Relaxed crystal structures

Cs2TeF6 (Fm-3m), relaxed in r2SCAN+rVV10:
{"group": "Fm-3m", "cell": {"a": 9.139}, "sites": [["Cs", "8c", 0.25, 0.25, 0.25], ["Te", "4a", 0, 0, 0], ["F", "24e", 0.2274, 0, 0]]}

Cs4Pt3O3(TeO3)2 (P31m), relaxed in r2SCAN+rVV10:
{"group": "P31m", "cell": {"a": 8.024, "c": 6.355}, "sites": [["Cs", "1a", 0, 0, 0.635], ["Cs", "3c", 0.5161, 0, 0.7044], ["Pt", "3c", 0.2203, 0, 0.1634], ["Te", "2b", "1/3", "2/3", 0.205], ["O", "3c", 0.7904, 0, 0.0057], ["O", "6d", 0.4344, 0.2075, 0.3576]]}

Cs2Pt(TeO3)Cl2 (P-1), relaxed in r2SCAN+rVV10:
{"group": "P-1", "cell": {"a": 8.421, "b": 7.822, "c": 8.362, "alpha": 57.36, "beta": 76.41, "gamma": 90.28}, "sites": [["Cs", "2i", 0.6477, 0.8939, 0.2062], ["Cs", "2i", 1.0043, 0.6206, 0.138], ["Pt", "2i", 0.3507, 0.285, 0.2837], ["Te", "2i", 0.1471, -0.0743, 0.3675], ["Cl", "2i", 0.6348, 0.3539, 0.2201], ["Cl", "2i", 0.3035, 0.5184, 0.376], ["O", "2i", 0.3595, 0.0935, 0.19], ["O", "2i", 0.1061, 0.1774, 0.3574], ["O", "2i", 0.0434, -0.0423, 0.1859]]}

Cs2TeF4 (P4/mmm), relaxed in r2SCAN+rVV10:
{"group": "P4/mmm", "cell": {"a": 6.484, "c": 4.287}, "sites": [["Cs", "2e", 0, 0.5, 0.5], ["Te", "1a", 0, 0, 0], ["F", "4j", 0.233, 0.233, 0]]}

Cs7CaTe5F23 (P-1), relaxed in r2SCAN+rVV10:
{"group": "P-1", "cell": {"a": 16.222, "b": 10.457, "c": 4.478, "alpha": 89.85, "beta": 90.85, "gamma": 83.23}, "sites": [["Cs", "1g", 0, 0.5, 0.5], ["Cs", "2i", 0.8344, 0.2286, 0.507], ["Cs", "2i", 0.1557, 0.1626, 0.4849], ["Cs", "2i", 0.3996, 0.2496, 0.4951], ["Ca", "1e", 0.5, 0.5, 0], ["Te", "1a", 0, 0, 0], ["Te", "2i", 0.2267, 0.443, -0.0095], ["Te", "2i", 0.6245, 0.1336, 1.0723], ["F", "1h", 0.5, 0.5, 0.5], ["F", "2i", 0.1336, -0.0266, -0.005], ["F", "2i", 0.9999, 0.1854, -0.198], ["F", "2i", 0.3729, 0.4389, -0.0084], ["F", "2i", 0.1299, 0.6013, -0.0139], ["F", "2i", 0.1201, 0.3586, -0.0065], ["F", "2i", 0.2708, 0.2464, -0.0073], ["F", "2i", 0.706, 0.2559, 1.003], ["F", "2i", 0.5312, 0.2731, 0.9717], ["F", "2i", 0.5399, 0.0443, 0.2689], ["F", "2i", 0.7048, 0.0278, 0.3308], ["F", "2i", 0.6145, 0.2292, 0.4298]]}

Cs7CaTe5F23 (P-1), relaxed in r2SCAN+rVV10:
{"group": "P-1", "cell": {"a": 8.751, "b": 20.845, "c": 4.694, "alpha": 88.63, "beta": 98.54, "gamma": 81.73}, "sites": [["Cs", "1c", 0, 0.5, 0], ["Cs", "2i", 0.2145, 0.1073, 0.5057], ["Cs", "2i", 0.0668, 0.3232, 0.4446], ["Cs", "2i", 0.502, 0.2318, 0.1964], ["Ca", "1a", 0, 0, 0], ["Te", "1d", 0.5, 0, 0], ["Te", "2i", 0.9142, 0.2129, -0.1004], ["Te", "2i", 0.4111, 0.4194, 0.8075], ["F", "1b", 0, 0, 0.5], ["F", "2i", 0.2598, 0.0007, 0.0595], ["F", "2i", 0.4469, 0.1016, 0.0537], ["F", "2i", 0.9914, 0.1083, -0.0471], ["F", "2i", 0.159, 0.2286, 0.0325], ["F", "2i", 0.684, 0.2066, 0.7514], ["F", "2i", 0.8678, 0.3152, -0.1248], ["F", "2i", 0.4098, 0.332, 0.6507], ["F", "2i", 0.2652, 0.3841, 1.012], ["F", "2i", 0.5525, 0.3808, 0.1427], ["F", "2i", 0.3505, 0.4927, 0.0483], ["F", "2i", 0.2002, 0.4509, 0.5589]]}

Cs7TlSbTe4F23 (P1), relaxed in r2SCAN+rVV10:
{"group": "P1", "cell": {"a": 17.341, "b": 10.694, "c": 4.528, "alpha": 95.84, "beta": 89.03, "gamma": 70.38}, "sites": [["Cs", "1a", 0.003, 0.5, 0.5], ["Cs", "1a", 0.7595, 0.2547, 0.4352], ["Cs", "1a", 0.2301, 0.6304, 0.5309], ["Cs", "1a", 0.1429, 0.0865, 0.3842], ["Cs", "1a", 0.8063, 0.811, 0.5637], ["Cs", "1a", 0.3763, 0.1991, 0.4375], ["Cs", "1a", 0.5943, 0.697, 0.514], ["Tl", "1a", 0.4577, 0.4635, -0.0074], ["Sb", "1a", -0.0299, -0.0121, -0.1078], ["Te", "1a", 0.1883, 0.3509, 0.9679], ["Te", "1a", 0.7905, 0.5351, -0.0047], ["Te", "1a", 0.6047, 0.0723, 0.0138], ["Te", "1a", 0.3665, 0.8514, 0.9209], ["F", "1a", 0.3975, 0.4488, 0.4933], ["F", "1a", 0.0952, 0.9261, -0.1801], ["F", "1a", 0.8482, 0.039, -0.1968], ["F", "1a", -0.0274, 0.0952, 0.5757], ["F", "1a", -0.0207, 0.829, 0.6224], ["F", "1a", 0.2912, 0.4108, 0.9902], ["F", "1a", 0.6854, 0.4839, -0.039], ["F", "1a", 0.115, 0.5539, 0.9904], ["F", "1a", 0.8568, 0.3325, -0.016], ["F", "1a", 0.0788, 0.2943, 0.941], ["F", "1a", 0.8907, 0.6233, 0.0339], ["F", "1a", 0.2658, 0.1437, 0.953], ["F", "1a", 0.7052, 0.7391, 0.0066], ["F", "1a", 0.6455, 0.2136, -0.0924], ["F", "1a", 0.3199, 0.7161, 1.0451], ["F", "1a", 0.4925, 0.1786, 0.919], ["F", "1a", 0.4752, 0.7509, 0.0609], ["F", "1a", 0.556, -0.0268, 0.2612], ["F", "1a", 0.4265, 0.9354, 0.6803], ["F", "1a", 0.7059, 0.0126, 0.2356], ["F", "1a", 0.277, 0.8953, 0.644], ["F", "1a", 0.5718, 0.1943, 0.3614], ["F", "1a", 0.4091, 0.7129, 0.6062]]}

Cs6Tl2YTe4F23 (C2/m), relaxed in r2SCAN+rVV10:
{"group": "C2/m", "cell": {"a": 50.158, "b": 6.608, "c": 4.527, "beta": 93.45}, "sites": [["Cs", "4i", 0.1435, 0, 0.6862], ["Cs", "4i", 0.3124, 0, 0.8477], ["Cs", "4i", 0.457, 0, 0.4635], ["Tl", "4i", 0.0765, 0, 0.1673], ["Y", "2a", 0, 0, 0], ["Te", "4i", 0.2223, 0, 0.5257], ["Te", "4i", 0.389, 0, 0.0401], ["F", "2c", 0, 0, 0.5], ["F", "4i", 0.1927, 0, 0.2369], ["F", "8j", 0.0312, 0.2241, 0.0291], ["F", "8j", 0.0905, 0.2409, 0.7362], ["F", "8j", 0.1337, 0.2832, 0.1951], ["F", "8j", 0.1985, 0.2175, 0.6731], ["F", "8j", 0.2345, 0.2022, 0.2463]]}

Cs6Tl2YTe4F23 (P2/m), relaxed in r2SCAN+rVV10:
{"group": "P2/m", "cell": {"a": 28.528, "b": 6.458, "c": 4.374, "beta": 95.14}, "sites": [["Cs", "1f", 0, 0.5, 0.5], ["Cs", "1d", 0.5, 0, 0], ["Cs", "2m", 0.2727, 0, 0.8583], ["Cs", "2n", 0.3867, 0.5, 0.9338], ["Tl", "2m", 0.1269, 0, 0.0495], ["Y", "1a", 0, 0, 0], ["Te", "2n", 0.1903, 0.5, 0.4995], ["Te", "2m", 0.3869, 0, 0.433], ["F", "1c", 0, 0, 0.5], ["F", "2n", 0.1571, 0.5, 0.1092], ["F", "4o", 0.0539, 0.2316, 0.0291], ["F", "4o", 0.1445, 0.2812, -0.4386], ["F", "4o", 0.2264, 0.2812, 0.2937], ["F", "4o", 0.3338, 0.2331, 0.4007], ["F", "4o", 0.4399, 0.2344, 0.4651]]}

Cs6Tl2ScTe4F23 (P2/m), relaxed in r2SCAN+rVV10:
{"group": "P2/m", "cell": {"a": 28.049, "b": 6.46, "c": 4.237, "beta": 94.3}, "sites": [["Cs", "1f", 0, 0.5, 0.5], ["Cs", "1d", 0.5, 0, 0], ["Cs", "2n", 0.2183, 0.5, 0.5248], ["Cs", "2m", 0.3339, 0, 0.5596], ["Tl", "2m", 0.1118, 0, 0.4425], ["Sc", "1a", 0, 0, 0], ["Te", "2m", 0.218, 0, 0.021], ["Te", "2n", 0.4232, 0.5, 0.2465], ["F", "1c", 0, 0, 0.5], ["F", "2n", 0.3742, 0.5, 0.5233], ["F", "4o", 0.0503, 0.2163, 0.0378], ["F", "4o", 0.1644, 0.2344, 0.0231], ["F", "4o", 0.2724, 0.2315, 0.0255], ["F", "4o", 0.3855, 0.2634, 0.0748], ["F", "4o", 0.4507, 0.2916, 0.5586]]}

Cs6Tl2YTe4F23 (P-1), relaxed in r2SCAN+rVV10:
{"group": "P-1", "cell": {"a": 4.371, "b": 6.445, "c": 28.143, "alpha": 89.24, "beta": 89.24, "gamma": 89.66}, "sites": [["Cs", "1a", 0, 0, 0], ["Cs", "1g", 0, 0.5, 0.5], ["Cs", "2i", 0.2492, 1.0033, 0.7768], ["Cs", "2i", 0.2848, 0.4862, 0.6615], ["Tl", "2i", 0.2702, 0.5059, 0.8773], ["Y", "1e", 0.5, 0.5, 0], ["Te", "2i", 0.244, 0.4929, 0.2245], ["Te", "2i", 0.336, -0.0008, 0.4259], ["F", "1c", 0, 0.5, 0], ["F", "2i", 0.2061, 0.2798, 0.4032], ["F", "2i", 0.1886, 0.8351, 0.3735], ["F", "2i", 0.2068, 0.2707, 0.2812], ["F", "2i", 0.3509, 0.947, 0.6187], ["F", "2i", 0.2286, 0.7312, 0.2754], ["F", "2i", 0.3685, 0.8474, 0.5332], ["F", "2i", 0.4016, 0.25, 0.5609], ["F", "2i", 0.2682, 0.2559, 0.1717], ["F", "2i", 0.2854, 0.7275, 0.1708], ["F", "2i", 0.5127, 0.7311, 0.054], ["F", "2i", 0.5145, 0.2638, 0.0542]]}

Cs7CaTe5F23 (P-1), relaxed in r2SCANh:
{"group": "P-1", "cell": {"a": 4.4, "b": 6.598, "c": 29.066, "alpha": 89.75, "beta": 87.23, "gamma": 87.21}, "sites": [["Cs", "1g", 0, 0.5, 0.5], ["Cs", "2i", 0.9667, 0.4994, 0.1092], ["Cs", "2i", 0.906, 1.0156, 0.2241], ["Cs", "2i", 0.8324, 0.5342, 0.3369], ["Ca", "1e", 0.5, 0.5, 0], ["Te", "1d", 0.5, 0, 0], ["Te", "2i", 0.4045, 0.512, 0.2229], ["Te", "2i", 0.4036, 1.0186, 0.4246], ["F", "1c", 0, 0.5, 0], ["F", "2i", 0.2763, 0.2967, 0.4047], ["F", "2i", 0.3118, 0.8806, 0.3686], ["F", "2i", 0.3139, 0.3048, 0.2781], ["F", "2i", 0.745, 0.0841, 0.3877], ["F", "2i", 0.3995, 0.7484, 0.2718], ["F", "2i", 0.6413, 0.1599, 0.471], ["F", "2i", 0.6725, 0.7743, 0.436], ["F", "2i", 0.4126, 0.2769, 0.1723], ["F", "2i", 0.495, 0.7281, 0.1709], ["F", "2i", 0.5071, 0.2414, 0.0504], ["F", "2i", 0.4608, 0.7577, 0.0503]]}

Cs7MgTe5F23 (P-1), relaxed in r2SCAN+rVV10:
{"group": "P-1", "cell": {"a": 16.137, "b": 10.387, "c": 4.397, "alpha": 88.66, "beta": 90.65, "gamma": 85.39}, "sites": [["Cs", "1g", 0, 0.5, 0.5], ["Cs", "2i", 0.839, 0.22, 0.4807], ["Cs", "2i", 0.1638, 0.1663, 0.4947], ["Cs", "2i", 0.4028, 0.2663, 0.5063], ["Mg", "1e", 0.5, 0.5, 0], ["Te", "1a", 0, 0, 0], ["Te", "2i", 0.2317, 0.4587, 1.0058], ["Te", "2i", 0.6208, 0.1524, 0.0582], ["F", "1h", 0.5, 0.5, 0.5], ["F", "2i", 0.1336, 0.9796, 1.0116], ["F", "2i", 1.0032, 0.1887, 0.8008], ["F", "2i", 0.3858, 0.4555, 0.9991], ["F", "2i", 0.1306, 0.6037, 1.0254], ["F", "2i", 0.1271, 0.3638, 0.9914], ["F", "2i", 0.2757, 0.2641, 0.9899], ["F", "2i", 0.7122, 0.2646, -0.0224], ["F", "2i", 0.5336, 0.3022, 0.9821], ["F", "2i", 0.533, 0.0679, 0.2717], ["F", "2i", 0.699, 0.0318, 0.2926], ["F", "2i", 0.6237, 0.2411, 0.4262]]}
